Relaxed structures from a DFT study of SiH3I adsorbed on Si-terminated C54-TiSi2(111) precovered with 15.4 Si per nm²

They can include metastable forms and reference structures, such as a clean host or a free molecule. Learned potentials proposed many of the starting structures, and made any amorphous part.

A slab (H3ISi70Ti24), relaxed in rev-vdW-DF2 with the first 30 atoms held:
98
Lattice="11.8869 0 0 -3.2621 11.4608 0 0 0 27.5" pbc="T T F"
Si 0.07 2.651 6
Si 6.014 2.651 6
Si 2.945 6.471 6
Si 8.889 6.471 6
Si -0.123 10.292 6
Si 5.82 10.292 6
Si 3.042 1.896 6.934
Si 8.986 1.896 6.934
Si -0.026 5.716 6.934
Si 5.917 5.716 6.934
Si 2.849 9.536 6.934
Si 8.792 9.536 6.934
Ti 5.072 0.384 7.256
Ti 11.016 0.384 7.256
Ti 2.004 4.204 7.256
Ti 7.947 4.204 7.256
Ti -1.065 8.024 7.256
Ti 4.879 8.024 7.256
Ti -0.968 3.448 8.19
Ti 4.975 3.448 8.19
Ti 1.907 7.269 8.19
Ti 7.85 7.269 8.19
Ti -1.162 11.089 8.19
Ti 4.782 11.089 8.19
Si 1.062 1.936 8.512
Si 7.005 1.936 8.512
Si 3.937 5.757 8.512
Si 9.88 5.757 8.512
Si 0.868 9.577 8.512
Si 6.812 9.577 8.512
Si 3.98 1.193 9.422
Si 9.955 1.185 9.425
Si 0.941 5.026 9.41
Si 6.891 5.027 9.419
Si -2.12 8.842 9.415
Si 3.81 8.827 9.432
Si 8.844 3.435 9.672
Si 2.911 3.462 9.675
Si -0.163 7.271 9.699
Si 5.794 7.283 9.747
Si 2.696 11.088 9.688
Si 8.664 11.088 9.708
Si -0.01 2.668 10.64
Si 5.949 2.681 10.634
Si 8.784 6.479 10.648
Si 2.885 6.471 10.731
Si -0.227 10.31 10.669
Si 5.714 10.296 10.668
Ti 7.947 1.15 10.997
Ti -1.067 4.969 10.97
Ti 1.824 8.781 11.019
Ti 7.784 8.798 10.981
Ti 1.998 1.175 11.051
Ti 4.945 4.982 11.075
Ti 10.856 0.405 11.942
Ti 1.894 4.201 11.888
Ti 7.86 4.193 11.907
Ti -1.186 8.064 11.947
Ti 4.942 0.372 11.95
Si 3.915 2.717 12.047
Si 9.877 2.761 12.117
Ti 4.779 8.022 12.052
Si 0.843 6.551 12.17
Si 6.85 6.573 12.196
Si 3.697 10.337 12.155
Si -2.255 10.406 12.187
Si 6.928 2.062 13.13
Si 9.79 5.851 13.113
Si 6.783 9.692 13.085
Si 3.804 5.505 13.227
Si 0.788 9.639 13.235
Si 2.845 0.461 13.432
Si 8.77 0.514 13.421
Si 1.205 2.221 13.38
Si -0.237 4.381 13.411
Si 8.583 8.028 13.391
Si 2.53 8.056 13.421
Si 5.929 4.378 13.542
Si 10.878 1.943 14.344
Si 4.84 1.668 14.367
Si 8.715 3.193 14.447
Si 2.588 3.816 14.536
Si -0.467 7.802 14.483
Si 4.333 10.279 14.547
Si 7.924 5.556 14.554
Si 1.22 5.927 14.599
Si -1.409 10.089 14.611
Si 8.285 11.074 14.563
Si 5.621 8.349 14.71
Si 2.068 10.833 14.882
Si 3.751 6.965 15.088
Si 7.8 8.829 15.506
Si 4.77 3.731 15.597
H 0.277 3.577 17
I 2.224 1.02 17.509
H 10.929 1.641 17.865
Si 0.274 2.464 17.989
H 0.431 2.987 19.373

A slab (H3ISi70Ti24), relaxed in rev-vdW-DF2 with the first 30 atoms held:
98
Lattice="11.8869 0 0 -3.2621 11.4608 0 0 0 27.5" pbc="T T F"
Si 0.07 2.651 6
Si 6.014 2.651 6
Si 2.945 6.471 6
Si 8.889 6.471 6
Si -0.123 10.292 6
Si 5.82 10.292 6
Si 3.042 1.896 6.934
Si 8.986 1.896 6.934
Si -0.026 5.716 6.934
Si 5.917 5.716 6.934
Si 2.849 9.536 6.934
Si 8.792 9.536 6.934
Ti 5.072 0.384 7.256
Ti 11.016 0.384 7.256
Ti 2.004 4.204 7.256
Ti 7.947 4.204 7.256
Ti -1.065 8.024 7.256
Ti 4.879 8.024 7.256
Ti -0.968 3.448 8.19
Ti 4.975 3.448 8.19
Ti 1.907 7.269 8.19
Ti 7.85 7.269 8.19
Ti -1.162 11.089 8.19
Ti 4.782 11.089 8.19
Si 1.062 1.936 8.512
Si 7.005 1.936 8.512
Si 3.937 5.757 8.512
Si 9.88 5.757 8.512
Si 0.868 9.577 8.512
Si 6.812 9.577 8.512
Si 3.982 1.191 9.423
Si 9.953 1.184 9.425
Si 0.941 5.026 9.411
Si 6.892 5.025 9.419
Si -2.119 8.843 9.415
Si 3.812 8.827 9.435
Si 8.846 3.435 9.674
Si 2.91 3.461 9.675
Si -0.163 7.272 9.7
Si 5.794 7.279 9.742
Si 2.7 11.085 9.695
Si 8.662 11.09 9.707
Si -0.01 2.669 10.64
Si 5.949 2.68 10.634
Si 8.784 6.479 10.647
Si 2.883 6.47 10.728
Si -0.228 10.309 10.672
Si 5.705 10.291 10.666
Ti 7.947 1.15 11.001
Ti -1.067 4.972 10.971
Ti 1.823 8.783 11.017
Ti 7.783 8.799 10.977
Ti 1.999 1.175 11.051
Ti 4.943 4.982 11.075
Ti 10.855 0.405 11.941
Ti 1.894 4.203 11.888
Ti 7.862 4.193 11.906
Ti -1.191 8.062 11.947
Ti 4.943 0.372 11.954
Si 3.914 2.717 12.048
Ti 4.78 8.02 12.035
Si 9.881 2.762 12.122
Si 0.845 6.556 12.175
Si 6.847 6.57 12.189
Si 3.695 10.334 12.19
Si -2.256 10.409 12.193
Si 6.925 2.066 13.129
Si 9.791 5.857 13.117
Si 6.768 9.693 13.071
Si 3.805 5.512 13.226
Si 0.788 9.637 13.237
Si 2.843 0.456 13.429
Si 8.773 0.522 13.42
Si 1.198 2.218 13.37
Si -0.239 4.378 13.408
Si 8.564 8.023 13.384
Si 2.542 8.071 13.41
Si 5.935 4.39 13.538
Si 4.833 1.678 14.362
Si 10.886 1.951 14.366
Si 8.72 3.183 14.443
Si 2.581 3.817 14.526
Si -0.465 7.787 14.479
Si 7.938 5.537 14.568
Si 1.216 5.92 14.599
Si -1.413 10.073 14.6
Si 4.348 10.343 14.62
Si 8.28 11.071 14.556
Si 5.594 8.382 14.699
Si 2.07 10.848 14.869
Si 3.743 6.977 15.083
Si 7.78 8.826 15.494
Si 4.762 3.754 15.579
H 7.457 3.038 17.506
H 5.784 1.235 17.593
I 8.815 0.091 17.66
Si 7.054 1.764 18.157
H 6.969 1.908 19.634

A slab (H3ISi70Ti24), relaxed in rev-vdW-DF2 with the first 30 atoms held:
98
Lattice="11.8869 0 0 -3.2621 11.4608 0 0 0 27.5" pbc="T T F"
Si 0.07 2.651 6
Si 6.014 2.651 6
Si 2.945 6.471 6
Si 8.889 6.471 6
Si -0.123 10.292 6
Si 5.82 10.292 6
Si 3.042 1.896 6.934
Si 8.986 1.896 6.934
Si -0.026 5.716 6.934
Si 5.917 5.716 6.934
Si 2.849 9.536 6.934
Si 8.792 9.536 6.934
Ti 5.072 0.384 7.256
Ti 11.016 0.384 7.256
Ti 2.004 4.204 7.256
Ti 7.947 4.204 7.256
Ti -1.065 8.024 7.256
Ti 4.879 8.024 7.256
Ti -0.968 3.448 8.19
Ti 4.975 3.448 8.19
Ti 1.907 7.269 8.19
Ti 7.85 7.269 8.19
Ti -1.162 11.089 8.19
Ti 4.782 11.089 8.19
Si 1.062 1.936 8.512
Si 7.005 1.936 8.512
Si 3.937 5.757 8.512
Si 9.88 5.757 8.512
Si 0.868 9.577 8.512
Si 6.812 9.577 8.512
Si 3.98 1.192 9.423
Si 9.955 1.185 9.423
Si 0.942 5.026 9.411
Si 6.891 5.026 9.419
Si -2.119 8.843 9.415
Si 3.811 8.826 9.433
Si 8.845 3.435 9.671
Si 2.912 3.462 9.676
Si -0.163 7.271 9.7
Si 5.795 7.281 9.748
Si 2.697 11.085 9.692
Si 8.663 11.09 9.707
Si -0.009 2.67 10.641
Si 5.949 2.682 10.632
Si 8.783 6.48 10.646
Si 2.887 6.471 10.733
Si -0.231 10.309 10.673
Si 5.71 10.293 10.668
Ti 7.946 1.149 10.994
Ti -1.067 4.971 10.968
Ti 1.822 8.782 11.017
Ti 7.785 8.8 10.98
Ti 1.999 1.178 11.057
Ti 4.946 4.982 11.079
Ti 10.855 0.405 11.94
Ti 1.898 4.203 11.891
Ti 7.859 4.193 11.905
Ti -1.193 8.06 11.946
Ti 4.939 0.37 11.951
Si 3.918 2.717 12.048
Ti 4.78 8.023 12.049
Si 9.88 2.763 12.111
Si 0.842 6.553 12.169
Si 6.85 6.572 12.193
Si 3.693 10.335 12.171
Si -2.256 10.409 12.195
Si 6.921 2.06 13.12
Si 9.777 5.846 13.11
Si 6.777 9.695 13.076
Si 3.814 5.509 13.235
Si 0.791 9.639 13.237
Si 2.845 0.457 13.433
Si 8.768 0.521 13.41
Si 1.217 2.233 13.39
Si -0.238 4.384 13.405
Si 8.566 8.017 13.389
Si 2.528 8.054 13.414
Si 5.944 4.387 13.553
Si 10.888 1.946 14.334
Si 4.842 1.665 14.366
Si 8.721 3.151 14.441
Si 2.59 3.835 14.55
Si -0.47 7.802 14.477
Si 7.957 5.496 14.593
Si 1.207 5.93 14.601
Si -1.417 10.083 14.604
Si 4.343 10.32 14.578
Si 8.273 11.071 14.565
Si 5.614 8.38 14.714
Si 2.071 10.836 14.879
Si 3.759 6.984 15.082
Si 7.796 8.825 15.506
Si 4.781 3.725 15.598
I 8.132 0.904 17.512
H 10.572 3.064 17.489
H 11.385 0.755 17.721
Si 10.369 1.75 18.158
H 10.369 1.899 19.638
